Relaxed structures: Pa-3 MgSe2(100) on Fd-3m Si(111)

3 cells of MgSe2(100) on 10 of Si(111), with [010] along [1-21]; the film is strained by +3.3% and −0.6% in the plane and −0.6% along its normal. The learned potential PET-MAD placed the film on the substrate, for up to three pairs of terminations. DFT then relaxed up to 6 Å on each side of the interface, with the rest of the substrate held and the rest of the film rigid, and the same atoms of each slab alone.

The strained slab of Pa-3 MgSe2(100) alone (36 Mg and 72 Se atoms), relaxed in r2SCAN+rVV10:
108
Lattice="0 6.6516 0 -19.2015 0 0 0 0 30.72" pbc="T T F"
Se -15.046 3.641 6.595
Se -8.646 3.641 6.595
Se -2.245 3.641 6.595
Se -18.247 5.527 6.596
Se -11.846 5.527 6.597
Se -5.446 5.527 6.597
Mg -19.007 3.078 7.513
Mg -12.607 3.078 7.514
Mg -6.206 3.078 7.514
Mg -15.806 6.09 7.513
Mg -9.406 6.09 7.513
Mg -3.005 6.09 7.513
Se -13.265 0.301 7.9
Se -6.864 0.301 7.9
Se -0.463 0.301 7.899
Se -16.464 2.216 7.898
Se -10.064 2.216 7.898
Se -3.663 2.216 7.898
Se -13.355 3.651 9.938
Se -6.954 3.65 9.938
Se -0.554 3.65 9.938
Se -16.555 5.519 9.937
Se -10.155 5.519 9.937
Se -3.754 5.519 9.936
Mg -15.883 2.885 10.514
Mg -9.482 2.885 10.514
Mg -3.082 2.885 10.514
Mg -19.081 6.284 10.517
Mg -12.681 6.284 10.517
Mg -6.28 6.284 10.517
Se -15.187 0.309 11.244
Se -8.786 0.309 11.244
Se -2.386 0.31 11.244
Se -18.387 2.209 11.247
Se -11.987 2.209 11.247
Se -5.586 2.209 11.247
Se -15.204 3.633 13.07
Se -8.803 3.633 13.07
Se -2.403 3.633 13.07
Se -18.396 5.54 13.075
Se -11.996 5.54 13.075
Se -5.596 5.54 13.075
Mg -15.88 6.254 13.749
Mg -9.48 6.254 13.749
Mg -3.079 6.254 13.749
Mg -19.084 2.923 13.752
Mg -12.683 2.923 13.752
Mg -6.283 2.923 13.752
Se -13.363 0.308 14.421
Se -6.962 0.308 14.421
Se -0.561 0.308 14.421
Se -16.559 2.216 14.426
Se -10.159 2.216 14.426
Se -3.758 2.216 14.426
Se -13.362 3.634 16.276
Se -6.962 3.634 16.276
Se -0.561 3.634 16.276
Se -16.558 5.54 16.272
Se -10.158 5.54 16.272
Se -3.757 5.54 16.272
Mg -15.878 2.924 16.948
Mg -9.477 2.924 16.948
Mg -3.077 2.924 16.948
Mg -19.081 6.248 16.947
Mg -12.68 6.248 16.947
Mg -6.28 6.248 16.947
Se -15.202 0.307 17.626
Se -8.802 0.307 17.626
Se -2.401 0.307 17.626
Se -18.398 2.215 17.625
Se -11.998 2.215 17.625
Se -5.597 2.215 17.625
Se -15.204 3.633 19.473
Se -8.803 3.633 19.473
Se -2.403 3.633 19.473
Se -18.396 5.54 19.478
Se -11.996 5.54 19.478
Se -5.596 5.54 19.478
Mg -19.103 2.96 20.194
Mg -12.703 2.96 20.194
Mg -6.302 2.96 20.194
Mg -15.9 6.216 20.196
Mg -9.499 6.216 20.196
Mg -3.099 6.216 20.196
Se -13.385 0.325 20.771
Se -6.985 0.325 20.771
Se -0.584 0.325 20.771
Se -16.586 2.192 20.767
Se -10.186 2.192 20.767
Se -3.785 2.192 20.767
Se -13.281 3.628 22.817
Se -6.881 3.628 22.817
Se -0.48 3.628 22.817
Se -16.483 5.537 22.818
Se -10.082 5.537 22.818
Se -3.682 5.537 22.818
Mg -15.839 2.787 23.185
Mg -9.438 2.787 23.185
Mg -3.038 2.787 23.185
Mg -19.043 6.38 23.189
Mg -12.643 6.38 23.189
Mg -6.242 6.38 23.189
Se -15.068 0.338 24.098
Se -8.667 0.338 24.098
Se -2.267 0.338 24.098
Se -18.262 2.176 24.096
Se -11.861 2.176 24.096
Se -5.461 2.176 24.096
